Computed properties of AgVOSe (Pmm2)

The formula and the starting structure were drawn at random, so another structure may well be more stable.

VASP relaxed the cell in r2SCAN, with PBE PAW potentials (O, V_sv, Se, Ag), a 520 eV cutoff, Gaussian smearing of 0.1 eV. A copy was also relaxed with PBEsol (VASP).

Computing times, on virtual CPUs of a shared Intel Xeon server
Method | k-points | One run
r2SCAN (VASP) | 10×10×7 | 3.7 min on 4 CPUs
PBEsol (VASP) | 10×10×7 | 1.8 min on 2 CPUs
r2SCAN+rVV10 (VASP) | 10×10×7 | 5 min on 2 CPUs
HSE06 (VASP) | 6×6×4 | 20 min on 16 CPUs
One run is the wall time to compute the 4-atom cell from scratch, at fixed geometry with those k-points, plus any analysis of its bands, orbitals and charges, which differs between methods.

r2SCAN tends to overstate a metal's moments. The density of states is a broadened average over interpolated bands, and can be 20% or more from the value at the Fermi level itself. Bulk AgVOSe was computed with parallel spins. At its relaxed geometry under PBEsol, the lower of two antiparallel starts ends within 15 meV per magnetic atom, so the true order is left open.

The crystal is orthorhombic, Pmm2 (No. 25), with a = 3.515 Å, b = 3.856 Å, c = 5.482 Å. Its sites are O 1c (1/2, 0, 0.812); V 1a (0, 0, 0.940); Se 1b (0, 1/2, 0.211); Ag 1d (1/2, 1/2, 0.567).

Property | r2SCAN | PBEsol
Formation energy (eV/atom) | −0.999 | −0.777
Density of states within 0.4 eV of E_F (states/eV per atom) | 0.37 | 0.53

The machine-learned potential SevenNet-l3i5 has no result, as it relaxes the crystal to another structure.

At 0 K, PBEsol finds it unstable against strain.